Relaxed point defects in Y4Si2O7S3 (I41/amd)

Each is one defect in a periodic cell, named by the atoms that it adds and removes. Nearby atoms may have rearranged, and its site needn't be the most stable one. Unless it was free, the lattice is the bulk crystal's, which may come from another functional.

S in place of one Y atom (O28S13Si8Y15, charge -4, atomic moments summing to 0.7 μB), loosely relaxed in r2SCAN:
64
Lattice="5.8368 5.8368 -6.819 5.8368 5.8368 6.819 5.8368 -5.8368 -6.819" pbc="T T T"
O 11.675 0.05 -11.557
O 9.679 -1.647 -9.908
S 11.681 1.417 -8.946
Y 7.813 -0.984 -8.597
Y 9.336 2.405 -8.15
Y 14.023 2.416 -8.149
S 11.678 3.615 -7.638
O 7.297 1.168 -7.384
O 7.227 4.736 -7.361
O 16.118 4.732 -7.364
S 9.849 -0.171 -6.624
O 7.273 -4.392 -6.28
O 7.226 -1.357 -6.284
O 9.031 2.874 -5.868
O 14.32 2.872 -5.865
Si 5.839 -4.375 -5.514
Si 5.839 -1.52 -5.481
O 11.675 2.303 -5.224
S 5.838 2.843 -5.242
Y 7.858 4.95 -5.187
Y 15.492 4.949 -5.187
Y 7.816 0.868 -5.095
O 5.838 -2.943 -4.707
Si 10.196 2.818 -4.72
Si 13.154 2.817 -4.719
Y 11.676 6.104 -4.598
O 5.839 -0.229 -4.472
O 10.255 4.306 -4.125
O 13.096 4.304 -4.122
O 9.776 1.483 -3.882
S 9.028 6.966 -3.563
S 14.324 6.966 -3.565
S 3.163 -1.324 -3.205
S 8.513 -1.324 -3.208
O 7.836 4.186 -3.091
O 4.298 1.49 -2.823
O 7.378 1.488 -2.821
O 11.675 6.007 -2.316
Y 5.838 -0.038 -2.157
Si 4.359 2.982 -2.187
Si 7.318 2.981 -2.187
O 11.675 8.746 -1.908
S 11.675 2.844 -1.819
Y 9.701 4.852 -1.778
Y 2.06 0.866 -1.657
Y 9.615 0.866 -1.657
O 5.838 3.197 -1.56
Si 11.674 10.251 -1.298
Si 11.675 7.27 -1.24
O 3.149 2.944 -1.073
O 8.527 2.943 -1.073
O 10.217 7.005 -0.565
S 4.133 0.354 0.104
S 7.545 0.352 0.104
S 7.666 5.662 0.196
O 10.243 1.445 0.537
O 10.287 4.479 0.537
Y 3.138 2.975 1.193
Y 8.539 2.974 1.194
Y 9.698 6.703 1.724
S 5.84 3.063 1.783
Y 5.836 5.768 2.122
O 7.736 7.317 2.936
O 5.837 5.579 4.352

S in place of one Si atom (O28S13Si7Y16, charge +2), loosely relaxed in r2SCAN:
64
Lattice="5.8368 5.8368 -6.819 5.8368 5.8368 6.819 5.8368 -5.8368 -6.819" pbc="T T T"
O 11.675 0.394 -11.289
O 10.063 -1.467 -9.666
Y 11.676 0.14 -8.857
Y 7.829 -0.928 -8.541
S 11.672 2.911 -8.501
Y 8.881 2.902 -8.105
Y 14.464 2.904 -8.105
O 7.273 1.227 -7.375
O 7.274 4.646 -7.355
O 16.074 4.641 -7.358
S 9.95 -0.093 -6.78
O 7.261 -1.376 -6.253
O 7.08 -4.47 -6.217
O 8.977 2.907 -5.822
O 14.37 2.905 -5.822
S 5.837 -4.346 -5.461
Si 5.838 -1.467 -5.524
O 11.674 2.887 -5.447
Y 7.846 0.904 -5.115
S 5.838 2.957 -5.148
Y 7.926 4.848 -5.098
Y 15.424 4.845 -5.098
O 5.836 -3.026 -4.751
Si 10.219 2.897 -4.744
Si 13.129 2.896 -4.743
Y 11.675 6.017 -4.635
O 5.837 -0.258 -4.443
O 9.997 1.466 -4.007
O 10.005 4.326 -3.998
O 13.345 4.324 -3.996
S 8.752 7.046 -3.464
S 14.596 7.045 -3.465
S 2.947 -1.205 -3.395
S 8.729 -1.205 -3.397
O 4.212 1.501 -2.87
O 7.463 1.499 -2.868
O 7.45 4.368 -2.848
O 11.675 6.048 -2.375
Y 5.836 -0.143 -2.145
Si 4.385 2.926 -2.106
Si 7.291 2.925 -2.106
O 11.68 8.769 -1.946
Y 2.023 0.907 -1.793
Y 9.651 0.905 -1.793
S 11.674 2.896 -1.796
Y 9.683 4.909 -1.723
O 5.837 2.921 -1.369
Si 11.675 7.282 -1.289
Si 11.675 10.249 -1.268
O 3.11 2.914 -1.07
O 8.565 2.911 -1.069
O 10.239 7.067 -0.556
S 4.088 0.128 0.045
S 7.588 0.122 0.042
S 7.562 5.741 0.041
O 10.432 1.364 0.601
O 10.251 4.463 0.566
Y 3.231 2.999 1.217
Y 8.444 3.001 1.217
Y 9.665 6.741 1.703
S 5.839 2.942 1.802
Y 5.836 5.691 2.187
O 7.514 7.302 2.811
O 5.837 5.63 4.446

Y in place of one O atom (O27S12Si8Y17, charge +1), loosely relaxed in r2SCAN:
64
Lattice="5.8368 5.8368 -6.819 5.8368 5.8368 6.819 5.8368 -5.8368 -6.819" pbc="T T T"
S 9.077 1.35 -10.192
O 10.112 -1.46 -9.612
Y 11.732 0.352 -9.236
Y 8.04 -0.735 -8.56
S 11.794 3.141 -8.332
Y 8.957 2.884 -7.858
O 7.257 1.368 -7.463
O 7.255 4.406 -7.36
O 16.068 4.625 -7.333
S 10.024 0.256 -6.879
S 9.918 5.731 -6.814
Si 5.906 -2.113 -6.482
O 7.266 -1.16 -6.431
O 14.345 2.888 -5.832
O 8.917 2.828 -5.625
O 11.649 3.188 -5.351
Si 5.905 -4.402 -5.326
Y 7.635 0.76 -5.128
S 5.767 2.764 -5.082
Y 7.807 4.826 -5.132
Y 15.526 4.867 -5.107
Si 13.147 2.933 -4.728
O 5.843 5.694 -4.678
Y 11.599 5.795 -4.658
Si 10.202 2.899 -4.626
O 5.787 -0.213 -4.11
Y 5.107 -2.29 -3.933
O 9.943 4.315 -3.859
O 13.43 4.344 -3.935
O 10.265 1.51 -3.834
S 8.862 -1.207 -3.468
S 8.616 7.024 -3.349
O 7.654 1.51 -2.903
O 7.4 4.381 -2.862
O 4.032 1.513 -2.808
O 11.71 6.075 -2.443
Si 7.331 2.932 -2.195
Si 4.363 2.935 -2.081
Y 5.909 0.243 -1.993
O 11.41 8.773 -2.005
Y 2.038 0.898 -1.677
S 11.723 3.036 -1.661
Y 9.542 5.021 -1.682
Y 9.713 0.922 -1.648
O 5.875 2.663 -1.475
Si 11.647 7.292 -1.36
Y 8.765 8.765 -1.261
Si 11.655 10.209 -1.268
O 8.578 2.956 -1.125
O 3.162 2.982 -0.974
O 10.248 7.006 -0.569
S 7.598 0.183 0.147
S 7.494 5.713 0.06
O 1.461 1.174 0.563
O 10.282 1.385 0.615
O 10.254 4.468 0.569
Y 8.27 2.828 1.06
Y 2.993 2.835 1.275
S 5.683 2.781 1.718
Y 9.712 6.63 1.73
Y 5.785 5.627 2.226
O 7.372 7.357 2.869
S 8.51 4.555 3.37
O 5.868 5.663 4.548

Y in place of one O atom (O27S12Si8Y17, charge +3), loosely relaxed in r2SCAN:
64
Lattice="5.8368 5.8368 -6.819 5.8368 5.8368 6.819 5.8368 -5.8368 -6.819" pbc="T T T"
O 11.579 0.758 -11.224
O 10.065 -1.428 -9.661
Y 7.947 -0.884 -8.547
S 11.754 2.934 -8.378
Y 8.842 2.915 -7.789
O 7.231 1.388 -7.304
O 7.235 4.437 -7.293
O 16.115 4.643 -7.245
S 9.996 0.151 -6.858
S 9.988 5.725 -6.84
O 7.367 -1.18 -6.321
Si 5.877 -4.131 -5.885
Si 5.882 -1.71 -5.9
O 14.433 2.913 -5.785
O 8.95 2.919 -5.614
O 11.703 2.949 -5.433
Y 7.883 0.795 -5.125
Y 7.883 5.029 -5.12
Y 15.486 5.068 -5.07
S 5.952 2.911 -4.756
Si 10.273 2.923 -4.657
Si 13.179 2.919 -4.739
Y 11.654 5.973 -4.579
O 5.752 -0.746 -4.415
O 10.152 1.508 -3.883
O 10.129 4.34 -3.883
O 13.347 4.333 -3.941
Y 4.749 -2.902 -3.801
S 8.863 -1.234 -3.424
S 8.808 7.074 -3.396
S 14.412 7.131 -3.402
O 7.506 1.325 -2.942
O 4.2 1.439 -2.857
O 7.489 4.501 -2.934
Si 7.217 2.912 -2.537
O 11.701 6.028 -2.299
Si 4.42 2.92 -2.167
Y 5.911 -0.063 -2.13
Y 5.932 5.933 -2.136
O 11.418 8.757 -1.926
Y 2.099 0.899 -1.734
Y 9.635 0.903 -1.74
Y 9.626 4.937 -1.735
O 5.916 2.885 -1.505
O 8.541 2.915 -1.433
S 11.748 2.931 -1.388
Si 11.653 7.278 -1.257
Y 8.843 8.767 -1.222
Si 11.66 10.231 -1.248
O 3.196 2.924 -1.072
O 10.271 7.029 -0.434
S 7.533 0.131 0.057
S 7.526 5.689 0.065
O 1.516 1.171 0.495
O 10.132 1.406 0.543
O 10.127 4.424 0.554
Y 8.131 2.914 0.725
Y 3.124 2.905 1.218
Y 9.637 6.6 1.74
S 5.714 2.897 1.752
Y 5.8 5.669 2.249
O 7.482 7.336 2.869
S 8.571 4.551 3.432
O 5.871 5.65 4.534

Y in place of one O atom (O27S12Si8Y17, charge +5), loosely relaxed in r2SCAN:
64
Lattice="5.8368 5.8368 -6.819 5.8368 5.8368 6.819 5.8368 -5.8368 -6.819" pbc="T T T"
O 11.649 0.386 -10.983
Si 10.731 1.767 -10.807
S 8.737 1.269 -10.206
O 9.859 -1.569 -9.655
S 11.526 2.485 -8.722
Y 7.773 -1.044 -8.549
Y 14.418 2.874 -8.178
Y 8.957 2.894 -8.022
O 16.011 4.6 -7.534
O 7.235 0.945 -7.289
O 6.862 5.481 -7.052
S 9.902 5.446 -7.047
S 9.909 -0.123 -6.718
Y 6.458 -4.091 -6.278
O 7.206 -1.783 -6.295
O 14.386 3.001 -5.934
O 8.955 2.877 -5.787
Si 5.822 -1.392 -5.527
O 11.69 2.692 -5.506
S 5.847 3.055 -5.217
Y 15.479 4.956 -5.194
Y 7.857 0.98 -5.087
Y 7.887 4.785 -5.026
Si 10.249 2.86 -4.76
Si 13.168 2.955 -4.847
Y 11.563 6.029 -4.779
O 5.692 -2.738 -4.601
O 5.9 -0.058 -4.631
O 13.231 4.371 -4.066
O 9.992 1.453 -3.991
O 10.128 4.289 -4.006
S 8.786 7.122 -3.949
S 3.163 -1.269 -3.49
S 8.496 -1.202 -3.387
O 4.354 1.472 -2.901
O 7.398 1.497 -2.878
O 7.6 4.343 -2.853
O 11.744 6.178 -2.497
Y 5.854 -0.261 -2.318
Y 2.262 0.738 -2.063
Si 4.374 2.865 -2.089
Si 7.34 2.908 -2.119
Y 5.837 5.578 -1.971
Y 9.549 0.802 -1.839
S 11.726 2.681 -1.797
Y 9.742 4.959 -1.802
O 12.322 8.917 -1.587
O 5.862 3.14 -1.42
Si 11.809 7.346 -1.321
Si 11.71 10.409 -1.225
O 8.645 2.876 -1.141
O 3.165 2.709 -0.974
O 10.27 7.299 -0.794
S 7.483 0.062 -0.064
S 7.674 5.811 -0.044
O 10.339 4.635 0.389
O 10.182 1.459 1.049
Y 8.517 3.064 1.051
Y 3.534 3.304 1.237
Y 9.767 6.872 1.557
S 6.021 3.026 1.939
Y 5.958 5.85 2.101
O 7.669 7.372 2.714
O 5.931 5.527 4.276

Y in place of one O atom (O27S12Si8Y17, charge -1), loosely relaxed in r2SCAN:
64
Lattice="5.8368 5.8368 -6.819 5.8368 5.8368 6.819 5.8368 -5.8368 -6.819" pbc="T T T"
S 9.119 1.302 -10.095
O 10.102 -1.497 -9.623
Y 11.669 0.323 -9.189
Y 8.022 -0.773 -8.555
S 11.65 2.993 -8.127
Y 14.397 2.812 -7.999
Y 8.877 2.974 -7.95
O 7.295 1.308 -7.432
O 16.021 4.431 -7.449
O 7.217 4.556 -7.365
S 9.913 5.726 -6.857
S 10.001 -0.051 -6.723
S 13.4 5.964 -6.662
O 7.255 -1.182 -6.461
Si 5.831 -2.059 -6.41
O 8.942 2.831 -5.704
O 14.374 2.911 -5.735
Si 5.803 -4.314 -5.319
O 11.663 3.163 -5.289
Y 15.577 4.868 -5.164
Y 7.67 0.772 -5.149
S 5.835 2.84 -5.126
Y 7.793 4.889 -5.119
Si 10.184 2.867 -4.652
Si 13.155 2.959 -4.652
Y 11.534 5.864 -4.66
O 5.852 5.757 -4.609
O 5.785 -0.072 -4.243
O 10.198 1.438 -3.908
O 13.203 1.538 -3.889
O 9.909 4.274 -3.871
O 13.414 4.384 -3.903
Y 5.303 -2.271 -3.789
S 8.758 7.017 -3.423
S 8.437 -1.272 -3.293
O 7.653 1.571 -2.888
O 4.054 1.498 -2.831
O 7.393 4.399 -2.806
O 11.729 6.057 -2.43
Y 5.948 0.192 -2.063
Si 4.352 2.904 -2.078
Si 7.328 2.958 -2.113
O 11.76 8.761 -2.092
Y 9.659 0.851 -1.699
Y 9.556 5.038 -1.7
Y 1.992 0.903 -1.637
S 11.662 2.996 -1.625
O 5.855 2.668 -1.451
Si 11.709 7.306 -1.381
Si 11.646 10.184 -1.327
O 3.121 2.931 -1.007
O 8.565 2.975 -1.046
O 10.278 7.165 -0.635
S 7.532 6.022 -0.072
O 10.286 4.708 0.419
O 10.298 1.076 0.49
O 1.413 1.26 0.586
Y 8.544 2.666 1.177
Y 2.946 2.943 1.276
S 5.754 2.84 1.715
Y 9.796 6.674 1.693
Y 5.935 5.624 2.151
S 8.589 4.576 3.296
O 5.798 5.62 4.467

Y in place of one O atom (O27S12Si8Y17, charge -3), loosely relaxed in r2SCAN:
64
Lattice="5.8368 5.8368 -6.819 5.8368 5.8368 6.819 5.8368 -5.8368 -6.819" pbc="T T T"
S 9.099 1.308 -10.096
O 10.105 -1.506 -9.622
Y 11.721 0.405 -9.194
Y 8.043 -0.765 -8.528
S 11.711 3.011 -8.188
Y 14.373 2.861 -8.007
Y 8.98 3.074 -7.993
O 7.266 1.265 -7.409
O 16.058 4.42 -7.42
O 7.245 4.571 -7.366
S 10.031 0.015 -6.764
S 9.88 5.813 -6.744
S 13.419 5.917 -6.668
Si 5.848 -2.052 -6.401
O 7.316 -1.242 -6.423
O 8.952 2.854 -5.713
O 14.371 2.903 -5.726
Si 5.762 -4.304 -5.319
O 11.671 3.208 -5.289
Y 7.668 0.754 -5.133
S 5.842 2.833 -5.111
Y 7.795 4.898 -5.109
Y 15.585 4.864 -5.148
Si 10.187 2.892 -4.656
Y 11.577 5.855 -4.676
Si 13.155 2.958 -4.64
O 5.847 5.755 -4.608
O 5.802 -0.099 -4.227
O 10.224 1.474 -3.906
O 13.175 1.545 -3.88
O 9.904 4.295 -3.866
O 13.44 4.368 -3.875
Y 5.098 -2.251 -3.815
S 8.657 -1.249 -3.35
S 8.608 7.016 -3.342
O 7.682 1.544 -2.903
O 4.025 1.494 -2.844
O 7.395 4.368 -2.809
O 11.696 6.074 -2.438
Si 4.357 2.892 -2.087
Si 7.33 2.919 -2.132
O 11.798 8.772 -2.088
Y 5.871 0.064 -1.994
Y 2.032 0.865 -1.65
Y 9.672 0.864 -1.706
Y 9.545 5.05 -1.698
S 11.677 3.007 -1.621
O 5.857 2.637 -1.464
Si 11.705 7.314 -1.377
Si 11.668 10.19 -1.317
O 3.143 2.927 -0.997
O 8.557 2.959 -1.043
O 10.259 7.225 -0.655
S 7.545 5.969 -0.044
O 10.396 4.825 0.364
O 10.297 1.041 0.477
O 1.388 1.266 0.591
Y 8.397 2.619 1.17
Y 2.963 2.866 1.297
S 5.685 2.77 1.729
Y 9.805 6.665 1.676
Y 5.923 5.574 2.154
S 8.408 4.577 3.121
O 5.81 5.638 4.492

Y in place of one O atom (O27S12Si8Y17, charge +2, atomic moments summing to 0.6 μB), loosely relaxed in r2SCAN:
64
Lattice="5.8368 5.8368 -6.819 5.8368 5.8368 6.819 5.8368 -5.8368 -6.819" pbc="T T T"
O 11.686 0.029 -11.415
S 9.122 1.375 -10.208
O 10.131 -1.439 -9.602
Y 11.714 0.267 -9.091
Y 8.035 -0.741 -8.548
S 11.782 3.121 -8.326
Y 14.597 2.938 -8.069
Y 8.936 2.885 -7.863
O 7.255 1.336 -7.451
O 7.257 4.41 -7.361
O 16.069 4.608 -7.342
S 10.007 0.216 -6.847
S 9.912 5.765 -6.794
Si 5.895 -2.152 -6.535
O 7.247 -1.231 -6.38
O 14.36 2.892 -5.827
O 8.908 2.841 -5.638
Si 5.884 -4.376 -5.488
O 11.652 3.215 -5.331
Y 7.63 0.76 -5.117
S 5.776 2.813 -5.076
Y 7.791 4.856 -5.116
Y 15.547 4.897 -5.105
Si 13.157 2.943 -4.728
Y 11.611 5.801 -4.666
Si 10.192 2.911 -4.635
O 5.771 -0.203 -4.108
Y 5.14 -2.246 -3.901
O 10.251 1.516 -3.851
O 9.923 4.326 -3.864
O 13.453 4.349 -3.927
S 8.832 -1.226 -3.466
S 8.543 7.055 -3.338
O 7.632 1.508 -2.904
O 4.037 1.53 -2.821
O 7.382 4.387 -2.846
O 11.701 6.063 -2.441
Si 7.328 2.929 -2.189
Si 4.363 2.945 -2.085
Y 5.882 0.251 -1.973
O 11.421 8.756 -1.995
Y 2.047 0.888 -1.707
Y 9.684 0.891 -1.692
S 11.716 3.028 -1.714
Y 9.535 5.021 -1.692
O 5.87 2.669 -1.466
Si 11.644 7.275 -1.353
Si 11.658 10.202 -1.273
O 8.584 2.95 -1.136
O 3.152 2.99 -0.993
O 10.249 6.984 -0.555
S 7.593 0.171 0.142
S 7.505 5.678 0.078
O 1.465 1.177 0.515
O 10.271 1.313 0.533
O 10.269 4.39 0.618
Y 8.296 2.82 1.052
Y 3.077 2.83 1.252
S 5.737 2.797 1.731
Y 9.715 6.654 1.743
Y 5.783 5.633 2.225
O 7.377 7.359 2.859
S 8.561 4.555 3.38
O 5.868 5.648 4.531

Y in place of one O atom (O27S12Si8Y17, charge +4, atomic moments summing to 0.7 μB), loosely relaxed in r2SCAN:
64
Lattice="5.8368 5.8368 -6.819 5.8368 5.8368 6.819 5.8368 -5.8368 -6.819" pbc="T T T"
O 11.704 0.404 -10.987
Si 10.762 1.758 -10.808
S 8.769 1.271 -10.162
O 9.91 -1.543 -9.695
S 11.533 2.499 -8.713
Y 7.819 -1.035 -8.534
Y 14.443 2.863 -8.169
Y 8.933 2.931 -7.998
O 15.996 4.594 -7.549
O 7.304 1.008 -7.284
O 6.839 5.484 -7.105
S 9.925 5.534 -7.012
S 9.898 -0.222 -6.721
Y 6.304 -4.054 -6.444
O 7.154 -1.777 -6.359
O 14.39 2.98 -5.917
O 8.953 2.937 -5.794
Si 5.816 -1.393 -5.525
O 11.687 2.709 -5.502
S 5.882 3.101 -5.216
Y 15.484 4.938 -5.188
Y 7.869 1.011 -5.099
Y 7.905 4.995 -5.018
Si 10.239 2.89 -4.768
Si 13.165 2.935 -4.833
Y 11.618 6.021 -4.72
O 5.702 -2.752 -4.619
O 5.903 -0.053 -4.643
O 13.27 4.362 -4.065
O 9.957 1.464 -4.028
O 10.142 4.322 -4.021
S 8.987 7.065 -3.554
S 3.175 -1.264 -3.454
S 8.454 -1.234 -3.404
O 4.371 1.478 -2.924
O 7.395 1.49 -2.881
O 7.615 4.341 -2.861
O 11.807 6.152 -2.437
Y 5.865 -0.261 -2.31
Si 4.392 2.884 -2.129
Si 7.346 2.912 -2.134
Y 2.265 0.769 -2.042
S 11.685 2.722 -1.953
Y 5.86 5.583 -1.961
Y 9.5 0.771 -1.892
Y 9.752 4.965 -1.804
O 12.299 8.917 -1.62
O 5.87 3.137 -1.436
Si 11.835 7.343 -1.288
Si 11.691 10.406 -1.254
O 3.149 2.747 -1.068
O 8.635 2.854 -1.134
O 10.327 7.276 -0.695
S 7.485 0.027 -0.067
S 7.682 5.791 -0.022
O 10.315 4.588 0.41
O 10.114 1.432 1.093
Y 8.475 3.059 1.065
Y 3.378 3.092 1.256
Y 9.775 6.885 1.571
S 5.955 2.967 1.89
Y 5.9 5.795 2.07
O 7.66 7.345 2.714
O 5.876 5.522 4.245

Y in place of one O atom (O27S12Si8Y17, charge -2, atomic moments summing to 0.7 μB), loosely relaxed in r2SCAN:
64
Lattice="5.8368 5.8368 -6.819 5.8368 5.8368 6.819 5.8368 -5.8368 -6.819" pbc="T T T"
S 9.147 1.337 -10.095
O 10.099 -1.499 -9.625
Y 11.702 0.354 -9.188
Y 8.037 -0.755 -8.543
S 11.712 2.944 -8.139
Y 14.405 2.809 -8.004
Y 8.959 3.052 -7.971
O 7.304 1.319 -7.433
O 16.029 4.435 -7.435
O 7.228 4.564 -7.374
S 9.896 5.728 -6.826
S 10.013 -0.069 -6.71
S 13.407 5.962 -6.651
O 7.259 -1.193 -6.454
Si 5.83 -2.063 -6.394
O 8.949 2.837 -5.71
O 14.375 2.911 -5.735
Si 5.788 -4.295 -5.301
O 11.667 3.178 -5.29
Y 15.579 4.875 -5.158
Y 7.66 0.774 -5.147
S 5.834 2.845 -5.127
Y 7.79 4.89 -5.116
Si 10.187 2.873 -4.655
Si 13.157 2.964 -4.652
Y 11.542 5.875 -4.661
O 5.851 5.761 -4.61
O 5.789 -0.08 -4.255
O 10.215 1.451 -3.905
O 13.192 1.549 -3.885
O 9.915 4.278 -3.869
O 13.421 4.382 -3.893
Y 5.212 -2.232 -3.757
S 8.714 7.011 -3.402
S 8.491 -1.268 -3.302
O 7.666 1.561 -2.912
O 4.035 1.493 -2.831
O 7.398 4.384 -2.815
O 11.73 6.065 -2.429
Si 4.351 2.899 -2.084
Si 7.325 2.936 -2.132
O 11.74 8.768 -2.091
Y 5.919 0.112 -2.027
Y 9.658 0.855 -1.705
Y 9.554 5.034 -1.694
Y 1.995 0.902 -1.641
S 11.669 2.998 -1.627
O 5.853 2.661 -1.463
Si 11.718 7.311 -1.375
Si 11.648 10.189 -1.321
O 8.561 2.959 -1.059
O 3.126 2.928 -1.004
O 10.285 7.167 -0.632
S 7.542 5.988 -0.058
O 10.298 4.715 0.41
O 10.3 1.078 0.491
O 1.401 1.272 0.594
Y 8.49 2.657 1.16
Y 2.945 2.933 1.281
S 5.719 2.8 1.709
Y 9.799 6.662 1.694
Y 5.945 5.603 2.154
S 8.486 4.58 3.197
O 5.797 5.627 4.477

Y in place of one S atom (O28S11Si8Y17, charge +1, atomic moments summing to 1.4 μB), loosely relaxed in r2SCAN:
64
Lattice="5.8368 5.8368 -6.819 5.8368 5.8368 6.819 5.8368 -5.8368 -6.819" pbc="T T T"
O 11.651 0.264 -11.203
O 9.945 -1.51 -9.728
Y 11.609 0.031 -8.928
Y 7.845 -0.941 -8.528
S 11.551 2.813 -8.537
Y 8.721 2.907 -8.211
Y 14.308 2.864 -8.037
O 16.004 4.507 -7.462
O 7.251 4.635 -7.35
O 7.301 1.232 -7.273
S 9.917 -0.118 -6.78
S 13.122 5.797 -6.837
O 7.175 -1.55 -6.467
Y 10.833 4.419 -6.501
Si 5.794 -1.472 -5.666
O 14.347 2.962 -5.743
O 9.124 3.01 -5.585
Si 5.79 -4.374 -5.496
O 11.687 2.65 -5.224
S 5.84 3.006 -5.186
Y 7.92 1.047 -5.097
Y 15.471 4.933 -5.148
Y 7.845 4.998 -5.076
O 5.595 -2.883 -4.853
O 5.868 -0.134 -4.734
Si 13.183 2.918 -4.592
Y 11.78 6.426 -4.326
Si 10.324 2.898 -4.229
O 10.206 4.584 -4.158
O 9.903 1.319 -3.938
O 13.285 4.383 -3.933
S 14.47 7.038 -3.488
S 8.461 -1.244 -3.381
S 8.856 7.122 -3.437
O 4.373 1.462 -2.864
O 7.402 1.544 -2.852
O 7.589 4.357 -2.864
Y 5.91 -0.257 -2.508
O 11.674 6.021 -2.152
Si 4.38 2.909 -2.149
S 11.342 2.903 -2.126
Si 7.289 2.956 -2.075
O 11.873 8.728 -1.946
Y 9.541 0.79 -1.708
Y 9.597 5.034 -1.745
Y 2.163 0.751 -1.643
O 5.815 3.186 -1.428
Si 11.657 10.222 -1.298
O 3.11 2.82 -1.118
Si 11.687 7.314 -1.138
O 8.476 2.89 -0.977
O 10.199 7.218 -0.527
S 7.53 5.994 -0.056
O 10.209 4.574 0.406
O 10.233 1.19 0.511
O 1.37 1.34 0.541
Y 3.134 2.95 1.182
Y 8.661 2.975 1.228
S 5.892 3.15 1.664
Y 9.672 6.805 1.689
Y 5.901 5.801 2.159
O 7.661 7.355 2.98
S 8.803 4.655 3.325
O 5.824 5.6 4.43

Y in place of one S atom (O28S11Si8Y17, charge +3), loosely relaxed in r2SCAN:
64
Lattice="5.8368 5.8368 -6.819 5.8368 5.8368 6.819 5.8368 -5.8368 -6.819" pbc="T T T"
O 11.669 0.241 -11.195
O 9.889 -1.528 -9.74
Y 11.581 -0.046 -8.937
Y 7.844 -0.943 -8.543
S 11.546 2.828 -8.518
Y 8.684 2.919 -8.16
Y 14.378 2.813 -8.068
O 15.978 4.511 -7.471
O 7.218 4.617 -7.381
O 7.314 1.272 -7.258
S 9.894 -0.126 -6.768
O 7.158 -1.517 -6.477
Y 11.097 4.297 -6.464
O 14.316 2.974 -5.77
Si 5.786 -1.48 -5.653
O 9.176 3.021 -5.626
Si 5.813 -4.388 -5.483
O 11.701 2.541 -5.19
S 5.835 3.002 -5.192
Y 15.478 4.933 -5.155
Y 7.907 1.052 -5.089
Y 7.847 4.954 -5.134
O 5.67 -2.893 -4.831
O 5.856 -0.13 -4.729
Si 13.202 2.906 -4.575
O 10.339 4.616 -4.301
Si 10.33 2.901 -4.224
Y 11.758 6.537 -4.204
O 13.243 4.397 -3.972
O 9.85 1.345 -3.916
S 3.012 -1.186 -3.456
S 8.97 7.099 -3.516
S 14.445 7.054 -3.459
S 8.414 -1.242 -3.349
O 7.672 4.317 -2.925
O 4.381 1.461 -2.831
O 7.357 1.514 -2.827
Y 5.847 -0.242 -2.555
S 11.319 2.925 -2.153
Si 4.374 2.915 -2.134
Si 7.299 2.953 -2.096
O 11.676 6.015 -2.103
O 11.809 8.705 -1.962
Y 2.121 0.763 -1.655
Y 9.533 0.804 -1.701
Y 9.585 5.027 -1.703
O 5.826 3.274 -1.476
Si 11.622 10.217 -1.331
O 3.125 2.804 -1.082
Si 11.684 7.318 -1.086
O 8.479 2.892 -0.988
O 10.186 7.189 -0.503
S 7.527 6.004 -0.086
S 7.216 0.105 0.03
O 10.191 4.541 0.436
O 10.247 1.199 0.524
O 1.398 1.315 0.544
Y 8.644 2.961 1.221
Y 3.069 3.052 1.193
S 5.854 3.142 1.62
Y 9.66 6.807 1.701
Y 5.869 5.815 2.137
O 7.707 7.361 3.003
O 5.804 5.599 4.405

Y in place of one S atom (O28S11Si8Y17, charge +5), loosely relaxed in r2SCAN:
64
Lattice="5.8368 5.8368 -6.819 5.8368 5.8368 6.819 5.8368 -5.8368 -6.819" pbc="T T T"
O 11.674 0.172 -11.451
Y 11.676 0.223 -9.189
Y 7.784 -0.971 -8.535
S 11.68 2.92 -8.546
Y 8.994 2.923 -7.888
Y 14.355 2.918 -7.887
S 10.005 -0.08 -6.964
O 7.094 1.558 -6.904
O 7.1 4.281 -6.907
O 7.317 -1.34 -6.309
Si 5.837 -4.35 -5.605
Si 5.836 -1.483 -5.606
O 8.931 2.919 -5.63
O 14.436 2.917 -5.619
O 11.682 2.925 -5.429
Y 5.789 2.91 -5.18
Y 8.177 0.59 -5.132
Y 8.173 5.252 -5.131
Y 15.168 5.272 -5.126
O 5.839 -2.916 -4.842
Si 10.249 2.921 -4.664
Si 13.112 2.92 -4.657
O 5.835 -0.165 -4.636
Y 11.669 6.09 -4.551
O 10.109 1.445 -3.952
O 10.106 4.396 -3.952
O 13.248 4.397 -3.947
O 4.464 1.651 -3.353
O 4.467 4.184 -3.356
S 8.864 -1.26 -3.309
O 7.226 1.643 -3.33
O 7.225 4.197 -3.33
S 8.861 7.095 -3.3
S 14.487 7.096 -3.303
Y 5.842 -0.217 -2.372
Si 4.435 2.919 -2.329
Si 7.238 2.92 -2.32
O 11.67 6.065 -2.099
O 11.664 8.756 -1.954
Y 1.944 0.975 -1.717
Y 9.72 0.98 -1.724
S 11.671 2.922 -1.713
Y 9.72 4.861 -1.722
O 5.833 2.918 -1.497
O 3.152 2.92 -1.34
O 8.515 2.92 -1.32
Si 11.672 7.354 -1.122
Si 11.673 10.155 -1.118
S 4.168 0.068 -0.161
S 7.505 0.062 -0.153
S 7.502 5.755 -0.144
O 10.413 7.39 -0.081
O 10.419 10.112 -0.072
O 1.48 1.341 0.509
O 10.195 1.342 0.507
O 10.191 4.493 0.511
Y 3.161 2.911 1.121
Y 8.508 2.91 1.118
S 5.841 2.928 1.654
Y 9.327 6.407 1.691
Y 5.833 5.581 2.279
O 7.407 7.279 2.872
S 8.625 4.575 3.507
O 5.829 5.608 4.726
